Relaxed structures: F-43m ZnTe(111)B on Immm CsO(010)

4 cells of ZnTe(111)B on 2 of CsO(010), with [1-10] along [100]; the film is strained by +0.4% and −0.5% in the plane and +0.1% along its normal. The learned potential PET-MAD placed the film on the substrate, for up to three pairs of terminations. DFT then relaxed up to 6 Å on each side of the interface, with the rest of the substrate held and the rest of the film rigid, and the same atoms of each slab alone.

The interface (24 Cs, 24 O, 28 Te and 28 Zn atoms), relaxed in r2SCAN+rVV10:
104
Lattice="-8.5614 0 0 -4.2807 -7.4847 0 0 0 56" pbc="T T F"
O -8.564 -7.478 7.43
O -4.283 -7.478 7.43
Cs -10.707 -5.69 7.976
Cs -6.426 -5.69 7.976
Cs -6.421 -1.786 7.967
Cs -2.14 -1.786 7.967
O -8.562 -0.004 8.933
O -4.281 -0.004 8.933
O -6.422 -3.743 10.463
O -2.142 -3.743 10.463
Cs -8.56 -5.585 11.244
Cs -4.279 -5.585 11.244
Cs -8.566 -1.895 11.243
Cs -4.285 -1.895 11.243
O -6.421 -3.742 11.974
O -2.14 -3.742 11.974
O -4.281 0 13.659
O 0 0 13.659
Cs -10.702 -5.622 14.412
Cs -6.421 -5.622 14.412
Cs -6.421 -1.863 14.412
Cs -2.14 -1.863 14.412
O -4.281 0 15.166
O 0 0 15.166
O -6.421 -3.742 16.851
O -2.14 -3.742 16.851
Cs -8.561 -5.605 17.604
Cs -4.281 -5.605 17.604
Cs -8.561 -1.88 17.604
Cs -4.281 -1.88 17.604
O -6.421 -3.742 18.358
O -2.14 -3.742 18.358
O -8.56 -7.483 20.077
O -4.311 -7.481 20.053
Cs -6.442 -5.64 20.743
Cs -6.432 -1.853 20.695
Cs -10.752 -5.646 20.824
Cs -2.131 -1.871 20.957
O -0.011 -0.008 21.547
O -4.305 -0.001 21.571
O -6.54 -3.641 22.997
O -2.588 -3.978 23.342
Cs -8.613 -5.428 23.998
Cs -4.471 -1.747 23.986
Cs -4.74 -5.574 24.116
Cs -8.12 -1.486 24.088
O -1.845 -3.001 24.158
O -6.547 -3.623 24.482
Zn -2.088 -3.298 25.995
Te -6.378 -7.448 27.25
Te -10.633 -7.306 27.162
Te -8.516 -3.664 27.502
Te -4.189 -3.671 27.488
Zn -6.369 -2.204 28.191
Zn -4.227 -6.26 28.274
Zn -8.51 -6.237 28.295
Zn -2.066 -2.291 28.51
Te -8.499 -6.153 30.928
Te -4.22 -6.153 30.915
Te -6.355 -2.392 30.864
Te -2.079 -2.391 31.059
Zn -10.641 -4.887 31.816
Zn -6.36 -4.887 31.816
Zn -8.5 -1.144 31.816
Zn -4.22 -1.144 31.816
Te -10.639 -4.896 34.452
Te -6.358 -4.896 34.452
Te -8.499 -1.154 34.452
Te -4.218 -1.154 34.452
Zn -10.641 -7.381 35.333
Zn -6.36 -7.381 35.333
Zn -8.5 -3.639 35.333
Zn -4.22 -3.639 35.333
Te -10.639 -7.391 37.968
Te -6.358 -7.391 37.968
Te -8.499 -3.649 37.968
Te -4.218 -3.649 37.968
Zn -8.501 -6.134 38.849
Zn -4.22 -6.134 38.849
Zn -6.36 -2.392 38.849
Zn -2.079 -2.392 38.849
Te -8.499 -6.144 41.484
Te -4.218 -6.144 41.484
Te -6.358 -2.401 41.484
Te -2.078 -2.401 41.484
Zn -10.641 -4.887 42.365
Zn -6.36 -4.887 42.365
Zn -8.5 -1.144 42.365
Zn -4.22 -1.144 42.365
Te -10.651 -4.877 44.988
Te -6.358 -4.876 44.988
Te -8.504 -1.125 44.988
Te -4.223 -1.134 45.018
Zn -8.505 -3.617 45.829
Zn -10.653 -7.355 45.913
Zn -6.355 -7.354 45.913
Zn -4.223 -3.629 45.919
Te -8.513 -3.608 48.505
Te -10.867 -7.235 48.559
Te -6.163 -7.236 48.558
Zn -8.516 -6.279 48.588
Te -4.233 -3.85 48.568
Zn -6.214 -2.264 48.587
Zn -2.254 -2.264 48.588

The strained slab of F-43m ZnTe(111)B alone (28 Te and 28 Zn atoms), relaxed in r2SCAN+rVV10:
56
Lattice="-8.5614 0 0 -4.2807 -7.4847 0 0 0 34.56" pbc="T T F"
Te -8.521 -3.675 6.535
Te -10.717 -7.391 6.687
Te -6.31 -7.376 6.689
Te -4.243 -3.72 6.689
Zn -4.233 -1.171 7.258
Zn -8.525 -5.979 7.695
Zn -6.546 -2.515 7.702
Zn -1.938 -2.517 7.702
Zn -4.239 -6.151 7.895
Te -8.518 -6.139 10.353
Te -6.385 -2.408 10.354
Te -2.09 -2.407 10.355
Te -4.237 -6.145 10.46
Zn -10.66 -4.889 11.259
Zn -6.38 -4.889 11.259
Zn -8.52 -1.147 11.259
Zn -4.239 -1.147 11.259
Te -10.658 -4.899 13.894
Te -6.378 -4.899 13.894
Te -8.518 -1.157 13.894
Te -4.237 -1.157 13.894
Zn -10.66 -7.384 14.775
Zn -6.38 -7.384 14.775
Zn -8.52 -3.642 14.775
Zn -4.239 -3.642 14.775
Te -10.658 -7.394 17.41
Te -6.378 -7.394 17.41
Te -8.518 -3.651 17.41
Te -4.237 -3.651 17.41
Zn -8.52 -6.137 18.291
Zn -4.239 -6.137 18.291
Zn -6.379 -2.394 18.291
Zn -2.099 -2.394 18.291
Te -8.518 -6.146 20.926
Te -4.237 -6.146 20.926
Te -6.378 -2.404 20.926
Te -2.097 -2.404 20.926
Zn -10.66 -4.889 21.808
Zn -6.38 -4.889 21.808
Zn -8.52 -1.147 21.808
Zn -4.239 -1.147 21.808
Te -10.67 -4.88 24.43
Te -6.377 -4.879 24.43
Te -8.524 -1.128 24.43
Te -4.242 -1.136 24.46
Zn -8.524 -3.62 25.271
Zn -10.672 -7.358 25.356
Zn -6.375 -7.357 25.355
Zn -4.243 -3.632 25.361
Te -8.533 -3.611 27.947
Te -10.886 -7.238 28.001
Te -6.182 -7.238 28.001
Zn -8.535 -6.281 28.031
Te -4.252 -3.853 28.011
Zn -6.234 -2.266 28.029
Zn -2.273 -2.266 28.03

The interface (24 Cs, 24 O, 28 Te and 28 Zn atoms), relaxed in r2SCAN+rVV10:
104
Lattice="-8.5614 0 0 -4.2807 -7.4847 0 0 0 60.48" pbc="T T F"
O -8.564 -7.478 7.756
O -4.283 -7.478 7.756
Cs -10.707 -5.69 8.301
Cs -6.426 -5.69 8.301
Cs -6.421 -1.786 8.293
Cs -2.14 -1.786 8.293
O -8.562 -0.004 9.259
O -4.281 -0.004 9.259
O -6.422 -3.743 10.789
O -2.142 -3.743 10.789
Cs -8.56 -5.585 11.569
Cs -4.279 -5.585 11.569
Cs -8.566 -1.895 11.568
Cs -4.285 -1.895 11.568
O -6.421 -3.742 12.299
O -2.14 -3.742 12.299
O -4.281 0 13.985
O 0 0 13.985
Cs -10.702 -5.622 14.738
Cs -6.421 -5.622 14.738
Cs -6.421 -1.863 14.738
Cs -2.14 -1.863 14.738
O -4.281 0 15.491
O 0 0 15.491
O -6.421 -3.742 17.177
O -2.14 -3.742 17.177
Cs -8.561 -5.605 17.93
Cs -4.281 -5.605 17.93
Cs -8.561 -1.88 17.93
Cs -4.281 -1.88 17.93
O -6.421 -3.742 18.683
O -2.14 -3.742 18.683
O -8.555 -0.068 20.395
O -4.272 -0.056 20.384
Cs -10.709 -5.68 21.115
Cs -6.396 -5.678 21.115
Cs -6.402 -1.903 21.154
Cs -2.148 -1.905 21.154
O -8.555 -0.05 21.881
O -4.272 -0.013 21.869
O -10.723 -3.841 23.43
O -6.375 -3.837 23.431
Cs -8.547 -5.682 24.326
Cs -8.552 -2.036 24.394
Cs -4.271 -5.68 24.453
Cs -4.264 -2.051 24.502
O -10.673 -3.868 24.899
O -6.423 -3.859 24.899
Te -6.345 -0.048 27.588
Te -2.197 -0.05 27.586
Te -8.559 -3.87 27.666
Zn -8.553 -6.283 28.717
Zn -4.273 -6.895 28.759
Zn -6.886 -2.29 28.772
Zn -1.638 -2.272 28.786
Te -8.553 -6.304 31.335
Te -4.274 -6.3 31.297
Te -6.397 -2.554 31.322
Te -2.147 -2.554 31.326
Zn -10.684 -5.053 32.19
Zn -6.428 -5.05 32.191
Zn -8.554 -1.306 32.211
Zn -4.275 -1.282 32.208
Te -10.69 -5.036 34.839
Te -6.409 -5.036 34.839
Te -8.55 -1.294 34.839
Te -4.269 -1.294 34.839
Zn -8.551 -3.779 35.72
Zn -4.271 -3.779 35.72
Zn -6.411 -0.037 35.72
Zn -2.13 -0.037 35.72
Te -8.549 -3.789 38.355
Te -4.269 -3.789 38.355
Te -6.409 -0.047 38.355
Te -2.128 -0.047 38.355
Zn -8.551 -6.274 39.236
Zn -4.271 -6.274 39.236
Zn -6.411 -2.532 39.236
Zn -2.13 -2.532 39.236
Te -8.549 -6.284 41.871
Te -4.269 -6.284 41.871
Te -6.409 -2.542 41.871
Te -2.128 -2.542 41.871
Zn -10.692 -5.027 42.752
Zn -6.411 -5.027 42.752
Zn -8.551 -1.284 42.752
Zn -4.271 -1.284 42.752
Te -10.69 -5.036 45.387
Te -6.409 -5.036 45.387
Te -8.55 -1.294 45.387
Te -4.269 -1.294 45.387
Zn -8.548 -3.781 46.222
Zn -4.268 -3.785 46.222
Zn -2.124 -0.035 46.212
Zn -6.418 -0.032 46.255
Te -6.268 -7.445 48.877
Te -4.258 -3.918 48.894
Te -10.828 -7.437 48.978
Te -8.536 -3.78 48.958
Zn -2.204 -2.466 49.129
Zn -8.534 -6.364 49.2
Zn -6.315 -2.475 49.2
Zn -4.29 -6.242 50.387
Te -4.825 -5.981 52.714

The strained slab of F-43m ZnTe(111)B alone (28 Te and 28 Zn atoms), relaxed in r2SCAN+rVV10:
56
Lattice="-8.5614 0 0 -4.2807 -7.4847 0 0 0 38.4" pbc="T T F"
Te -6.351 -0.045 6.65
Te -8.558 -3.881 6.656
Te -2.193 -0.051 6.651
Zn -4.274 -6.904 7.805
Zn -8.554 -6.306 7.755
Zn -6.919 -2.271 7.802
Zn -1.632 -2.272 7.808
Te -8.557 -6.304 10.38
Te -4.276 -6.289 10.356
Te -6.403 -2.57 10.358
Te -2.153 -2.571 10.36
Zn -10.68 -5.062 11.239
Zn -6.438 -5.061 11.238
Zn -8.561 -1.308 11.247
Zn -4.281 -1.283 11.239
Te -10.701 -5.043 13.877
Te -6.42 -5.043 13.877
Te -8.56 -1.301 13.877
Te -4.28 -1.301 13.877
Zn -8.562 -3.786 14.759
Zn -4.281 -3.786 14.759
Zn -6.422 -0.044 14.759
Zn -2.141 -0.044 14.759
Te -8.56 -3.796 17.394
Te -4.28 -3.796 17.394
Te -6.42 -0.053 17.394
Te -2.139 -0.053 17.394
Zn -8.562 -6.281 18.275
Zn -4.281 -6.281 18.275
Zn -6.422 -2.539 18.275
Zn -2.141 -2.539 18.275
Te -8.56 -6.291 20.91
Te -4.28 -6.291 20.91
Te -6.42 -2.548 20.91
Te -2.139 -2.548 20.91
Zn -10.703 -5.033 21.791
Zn -6.422 -5.033 21.791
Zn -8.562 -1.291 21.791
Zn -4.282 -1.291 21.791
Te -10.701 -5.043 24.426
Te -6.42 -5.043 24.426
Te -8.56 -1.301 24.426
Te -4.28 -1.301 24.426
Zn -8.559 -3.788 25.261
Zn -4.279 -3.792 25.261
Zn -6.429 -0.039 25.294
Zn -2.135 -0.042 25.252
Te -6.278 -7.452 27.916
Te -4.269 -3.924 27.933
Te -10.839 -7.444 28.017
Te -8.547 -3.787 27.997
Zn -8.545 -6.37 28.239
Zn -6.326 -2.482 28.239
Zn -2.215 -2.473 28.168
Zn -4.301 -6.248 29.426
Te -4.836 -5.987 31.753
